Relaxed crystal structures

AgBi2F12 (P-1), relaxed in PBE:
{"group": "P-1", "cell": {"a": 5.627, "b": 5.781, "c": 9.547, "alpha": 76.18, "beta": 88.98, "gamma": 64.01}, "sites": [["Ag", "1a", 0, 0, 0], ["Bi", "2i", 0.2219, 0.5085, 0.7373], ["F", "2i", 0.1702, 0.2669, 0.2743], ["F", "2i", 0.1954, 0.257, 0.6341], ["F", "2i", 0.1794, 0.2582, 0.9329], ["F", "2i", 0.2488, 0.7344, 0.8792], ["F", "2i", 0.291, 0.741, 0.5681], ["F", "2i", 0.384, 0.7173, 0.1962]]}

AgMnF6 (P-1), relaxed in PBE:
{"group": "P-1", "cell": {"a": 5.812, "b": 5.652, "c": 5.422, "alpha": 56.37, "beta": 57.65, "gamma": 52.61}, "sites": [["Ag", "1a", 0, 0, 0], ["Mn", "1h", 0.5, 0.5, 0.5], ["F", "2i", 0.7191, 0.1342, 0.4109], ["F", "2i", 0.4122, 0.7311, 0.1304], ["F", "2i", 0.1665, 0.4399, 0.6886]]}

AgMn4F12 (Im-3m), relaxed in PBE:
{"group": "Im-3m", "cell": {"a": 7.905}, "sites": [["Ag", "2a", 0, 0, 0], ["Mn", "8c", 0.25, 0.25, 0.25], ["F", "24h", 0, 0.2456, 0.2456]]}

AgMn3F10 (C2/m), relaxed in PBE:
{"group": "C2/m", "cell": {"a": 7.671, "b": 8, "c": 7.559, "beta": 119.78}, "sites": [["Mn", "2a", 0, 0, 0], ["Mn", "2b", 0, 0.5, 0], ["Mn", "2c", 0, 0, 0.5], ["Ag", "2d", 0, 0.5, 0.5], ["F", "4i", 0.3014, 0, 0.0791], ["F", "4i", 0.0806, 0, 0.2886], ["F", "4i", 0.7018, 0, 0.2793], ["F", "4g", 0, 0.2328, 0], ["F", "4h", 0, 0.2257, 0.5]]}

Ag2Mn3F12 (P-4m2), relaxed in PBE:
{"group": "P-4m2", "cell": {"a": 5.583, "c": 7.967}, "sites": [["Ag", "2g", 0, 0.5, 0.3061], ["Mn", "1a", 0, 0, 0], ["Mn", "1b", 0.5, 0.5, 0], ["Mn", "1c", 0.5, 0.5, 0.5], ["F", "2e", 0, 0, 0.2235], ["F", "2f", 0.5, 0.5, 0.2572], ["F", "4h", 0.2465, 0.2465, 0], ["F", "4i", 0.2714, 0.2714, 0.5]]}

Ag2Mn3F12 (C2), relaxed in PBE:
{"group": "C2", "cell": {"a": 7.871, "b": 7.93, "c": 7.91, "beta": 90.89}, "sites": [["Ag", "4c", 0.2372, 0, 0.3053], ["Mn", "2a", 0, 0.2369, 0], ["Mn", "2a", 0, 0.736, 0], ["Mn", "2b", 0, 0.7341, 0.5], ["F", "2a", 0, 0.4807, 0], ["F", "2a", 0, 0.9916, 0], ["F", "2b", 0, 0.5073, 0.5], ["F", "2b", 0, 0.9624, 0.5], ["F", "4c", 0.0344, 0.7336, 0.7432], ["F", "4c", 0.0439, 0.2317, 0.222], ["F", "4c", 0.2264, 0.7366, 0.4671], ["F", "4c", 0.242, 0.2405, 0.9612]]}

AgNiF4 (P-1), relaxed in PBE:
{"group": "P-1", "cell": {"a": 6.987, "b": 6.962, "c": 6.85, "alpha": 108.35, "beta": 111.29, "gamma": 110.28}, "sites": [["Ni", "1d", 0.5, 0, 0], ["Ni", "1c", 0, 0.5, 0], ["Ni", "1b", 0, 0, 0.5], ["Ag", "1h", 0.5, 0.5, 0.5], ["Ag", "1f", 0.5, 0, 0.5], ["Ag", "1g", 0, 0.5, 0.5], ["F", "2i", 0.499, 0.186, 0.2656], ["F", "2i", 0.2782, 0.5367, 0.2137], ["F", "2i", 0.1678, 0.2658, 0.4941], ["F", "2i", 0.928, 0.2164, 0.733], ["F", "2i", 0.711, 0.9304, 0.2405], ["F", "2i", 0.2026, 0.7124, 0.9094]]}

BiMn3F12 (R-3), relaxed in PBE:
{"group": "R-3", "cell": {"a": 11.413, "c": 7.026}, "sites": [["Bi", "3b", 0, 0, 0.5], ["Mn", "9d", 0.5, 0, 0.5], ["F", "18f", 0.1786, 0.0537, 0.3101], ["F", "18f", 0.9637, 0.2343, 0.9782]]}
